Relaxed surfaces of HfCr2 (Fd-3m)

Miller indices refer to the conventional cell with roughly a = 7.0 Å. A slab's termination, or an adsorbate's site, needn't be the most stable one. Unless it was free, the lattice is the bulk crystal's, which may come from another functional.

A (110) slab (24 Cr and 12 Hf atoms, net moment 1.1 μB), relaxed in r2SCAN with the first 12 atoms held:
36
Lattice="5.0351 0 0 0 7.4176 0 0 0 28.8732" pbc="T T F"
Cr 2.544 0 12.535
Cr 5.008 3.709 12.535
Hf 0 0.927 13.794
Hf 2.518 2.782 13.794
Cr 1.259 5.563 13.821
Cr 3.776 5.563 13.767
Cr 2.491 0 15.053
Cr 0.027 3.709 15.053
Cr 1.259 1.854 16.285
Cr 3.776 1.854 16.338
Hf 2.518 4.636 16.311
Hf 0 6.49 16.311
Cr 2.596 0.337 7.397
Cr 4.956 3.372 7.397
Cr 3.776 5.563 8.55
Cr 1.259 5.563 8.716
Hf 5.021 0.905 8.798
Hf 2.532 2.804 8.798
Cr 2.455 0.026 9.959
Cr 0.063 3.683 9.959
Cr 1.259 1.854 11.24
Cr 3.776 1.854 11.326
Hf 2.526 4.641 11.276
Hf 5.026 6.485 11.276
Cr 2.533 0.001 17.566
Cr 5.019 3.708 17.566
Hf 5.023 0.907 18.824
Hf 2.529 2.801 18.824
Cr 1.259 5.563 18.844
Cr 3.776 5.563 18.792
Cr 0.107 3.758 20.157
Cr 2.41 7.369 20.157
Hf 2.55 4.631 21.248
Hf 5.002 6.496 21.248
Cr 1.259 1.854 21.399
Cr 3.776 1.854 21.515

A (111) slab (24 Cr and 12 Hf atoms), relaxed in r2SCAN with the first 12 atoms held:
36
Lattice="5.0351 0 0 0 8.9651 0 0 0 25.9577" pbc="T T F"
Cr 2.544 1.895 11.688
Cr 3.776 4.122 11.71
Cr 1.259 4.152 11.666
Cr 0.027 6.378 11.688
Cr 1.259 8.604 11.71
Cr 3.776 8.634 11.666
Hf 0 1.956 13.25
Hf 2.518 6.438 13.25
Cr 2.491 0.482 13.771
Cr 5.008 4.964 13.771
Hf 2.518 3.49 14.292
Hf 0 7.972 14.292
Cr 4.192 3.252 7.102
Cr 1.674 7.734 7.102
Cr 1.626 2.125 7.339
Cr 4.144 6.608 7.339
Cr 4.64 0.449 7.478
Cr 2.123 4.932 7.478
Hf 2.472 0.313 9.221
Hf 4.99 4.796 9.221
Cr 2.456 3.296 9.507
Cr 4.974 7.779 9.507
Hf 5.02 1.855 10.117
Hf 2.503 6.338 10.117
Cr 1.237 1.321 15.827
Cr 3.755 5.803 15.827
Cr 3.749 1.277 15.905
Cr 0.027 3.525 15.884
Cr 1.232 5.759 15.905
Cr 2.544 8.008 15.884
Hf 2.496 3.61 17.318
Hf 5.013 8.092 17.318
Cr 4.938 2.134 18.075
Cr 2.42 6.616 18.075
Hf 2.444 0.644 18.304
Hf 4.961 5.127 18.304

A (100) slab (16 Cr and 8 Hf atoms), relaxed in r2SCAN with the first 9 atoms held:
24
Lattice="5.0351 0 0 0 5.0351 0 0 0 28.908" pbc="T T F"
Hf 3.776 0 12.136
Cr 1.232 1.259 13.063
Cr 1.286 3.776 13.063
Hf 3.776 2.518 13.99
Cr 0 0.027 14.918
Cr 2.518 5.008 14.918
Hf 1.259 2.518 15.845
Cr 3.803 1.259 16.772
Cr 3.75 3.776 16.772
Cr 0.067 0.132 7.395
Cr 2.451 4.905 7.395
Hf 1.259 2.518 8.464
Cr 3.853 1.255 9.323
Cr 3.7 3.781 9.323
Hf 1.259 0 10.281
Cr 0.007 2.478 11.191
Cr 2.51 2.557 11.191
Hf 1.259 0 17.696
Cr 0.003 2.467 18.656
Cr 2.515 2.568 18.657
Hf 3.776 0 19.496
Cr 1.21 1.231 20.582
Cr 1.308 3.804 20.581
Hf 3.776 2.518 21.244

A (331) slab (56 Cr and 28 Hf atoms), relaxed in r2SCAN:
84
Lattice="5.0351 0 0 0 22.8153 0 0 0 26.4588" pbc="T T F"
Cr 0.08 18.475 7.501
Hf 2.515 1.891 7.849
Hf 0.035 13.391 7.813
Cr 3.669 4.578 8.123
Cr 4.912 10.257 8.134
Cr 1.292 16.11 8.11
Cr 1.176 4.548 8.228
Cr 3.844 15.993 8.236
Cr 2.38 21.466 8.177
Hf 4.953 7.232 8.941
Hf 2.501 18.701 8.995
Cr 0.093 2.553 9.138
Cr 2.632 14.016 9.123
Hf 2.521 9.107 9.388
Hf 5.018 20.549 9.432
Cr 3.788 11.897 9.743
Cr 1.259 0.436 9.797
Cr 2.381 6.164 9.881
Cr 4.979 17.587 9.936
Cr 3.733 0.414 10
Cr 1.249 11.857 9.959
Hf 2.511 3.142 10.561
Cr 0.082 9.709 10.613
Hf 0.016 14.587 10.558
Cr 2.584 21.134 10.766
Hf 5.015 4.986 10.975
Hf 2.523 16.393 11.02
Cr 1.256 7.646 11.516
Cr 5.006 1.947 11.595
Cr 3.773 7.644 11.591
Cr 2.51 13.376 11.573
Cr 3.795 19.075 11.609
Cr 1.276 19.057 11.697
Hf 2.563 10.354 12.15
Hf 0.02 21.778 12.246
Cr 2.547 5.564 12.404
Cr 0.055 16.977 12.438
Hf 2.52 0.76 12.616
Hf 0.028 12.167 12.559
Cr 3.771 3.495 13.19
Cr 5.024 9.182 13.169
Cr 1.284 14.902 13.193
Cr 1.254 3.468 13.269
Cr 3.801 14.876 13.268
Cr 2.506 20.596 13.29
Hf 0.002 6.203 13.842
Hf 2.545 17.612 13.901
Cr 2.573 12.801 14.022
Cr 0.03 1.4 14.054
Hf 2.538 8.001 14.213
Hf 0.046 19.425 14.31
Cr 3.794 10.721 14.763
Cr 2.489 5.016 14.863
Cr 1.277 10.703 14.851
Cr 5.027 16.402 14.887
Cr 1.255 22.135 14.868
Cr 3.773 22.132 14.943
Hf 0.005 13.385 15.441
Hf 2.497 1.977 15.483
Cr 0.067 8.644 15.693
Cr 2.6 20.07 15.847
Hf 5.029 3.821 15.897
Hf 2.533 15.192 15.903
Cr 1.216 6.548 16.458
Cr 2.461 12.19 16.525
Cr 3.767 17.922 16.501
Cr 4.899 0.8 16.578
Cr 3.776 6.526 16.661
Cr 1.271 17.881 16.717
Hf 2.5 9.228 17.028
Hf 0.004 20.672 17.071
Cr 2.61 4.409 17.321
Cr 0.114 15.763 17.338
Hf 5.019 11.076 17.465
Hf 2.436 22.547 17.518
Cr 3.694 2.416 18.23
Cr 1.327 13.785 18.224
Cr 1.153 2.385 18.336
Cr 4.898 8.311 18.282
Cr 3.81 13.668 18.349
Cr 2.395 19.522 18.327
Hf 5.033 5.072 18.61
Hf 2.554 16.387 18.647
Cr 2.597 11.302 18.959

A (211) slab (32 Cr and 16 Hf atoms, net moment 0.2 μB), relaxed in r2SCAN with the first 18 atoms held:
48
Lattice="5.0351 0 0 0 12.5071 0 0 0 26.2139" pbc="T T F"
Cr 1.259 4.291 11.249
Cr 3.776 4.334 11.217
Cr 5.008 0.173 11.979
Hf 2.518 1.736 11.979
Cr 2.544 6.426 11.979
Hf 2.518 11.116 11.979
Cr 3.776 8.518 12.742
Cr 1.259 8.561 12.71
Hf 0 2.836 13.472
Cr 2.491 4.399 13.472
Hf 0 5.963 13.472
Cr 0.027 10.653 13.472
Cr 1.259 0.237 14.235
Cr 3.776 0.28 14.203
Cr 2.544 2.372 14.965
Hf 2.518 7.062 14.965
Cr 5.008 8.626 14.965
Hf 2.518 10.189 14.965
Cr 2.394 0.167 7.41
Cr 0.1 5.967 7.419
Hf 4.966 1.708 7.596
Hf 4.954 11.09 7.606
Cr 3.894 8.443 8.133
Cr 1.268 8.289 8.173
Cr 4.98 4.19 8.982
Hf 2.515 5.766 9.021
Cr 2.567 10.514 8.956
Hf 2.5 2.646 9.06
Cr 1.241 0.144 9.696
Cr 3.771 0.078 9.749
Cr 2.464 8.432 10.448
Cr 0.038 2.215 10.485
Hf 5.019 6.866 10.473
Hf 5.031 10.037 10.477
Cr 1.245 4.526 15.703
Cr 3.752 4.448 15.751
Hf 5.016 1.936 16.412
Cr 2.449 0.353 16.489
Cr 0.06 6.546 16.485
Hf 0.002 11.289 16.498
Cr 3.813 8.718 17.223
Cr 1.385 8.598 17.26
Hf 2.474 3.041 17.831
Hf 2.466 6.084 17.873
Cr 2.64 10.887 18.009
Cr 4.939 4.454 18.095
Cr 1.337 0.675 18.747
Cr 3.905 0.657 18.817

A (210) slab (32 Cr and 16 Hf atoms, net moment 0.9 μB), relaxed in r2SCAN with the first 18 atoms held:
48
Lattice="7.1207 0 0 3.5603 8.2278 0 0 0 27.4548" pbc="T T F"
Hf 2.67 5.728 11.512
Cr 5.322 0.385 11.93
Cr 7.14 4.516 11.896
Hf 4.45 3.286 12.315
Cr 7.14 2.057 12.733
Cr 5.322 6.187 12.699
Hf 2.67 0.844 13.117
Cr 1.761 3.729 13.535
Cr 3.579 7.859 13.501
Hf 8.011 6.63 13.919
Cr 5.322 1.303 14.304
Cr 3.579 5.401 14.338
Hf 6.231 4.188 14.722
Cr 3.579 2.975 15.106
Cr 5.322 7.072 15.14
Hf 0.89 1.746 15.524
Cr 3.579 0.516 15.943
Cr 8.882 4.647 15.909
Hf 4.34 1.46 7.673
Cr 7.042 0.32 7.84
Cr 5.403 4.216 7.752
Hf 6.171 7.233 8.387
Cr 1.684 1.865 8.64
Cr 3.686 6.098 8.658
Hf 8.034 4.829 9.183
Cr 8.825 7.734 9.406
Cr 3.629 3.588 9.535
Hf 6.215 2.389 9.929
Cr 3.563 1.164 10.25
Cr 5.334 5.264 10.321
Hf 4.447 8.165 10.737
Cr 1.74 2.87 11.057
Cr 7.151 6.943 11.126
Hf 9.793 7.529 16.32
Cr 7.155 6.329 16.698
Cr 5.284 2.159 16.798
Hf 4.463 5.089 17.133
Cr 5.326 7.991 17.545
Cr 7.154 3.867 17.626
Hf 2.596 2.656 17.925
Cr 7.162 1.41 18.295
Cr 8.842 5.613 18.354
Hf 4.42 0.163 18.659
Cr 5.18 3.121 19.206
Cr 3.71 7.159 19.219
Hf 6.28 5.959 19.411
Cr 3.417 4.743 19.981
Cr 1.895 0.81 20.125
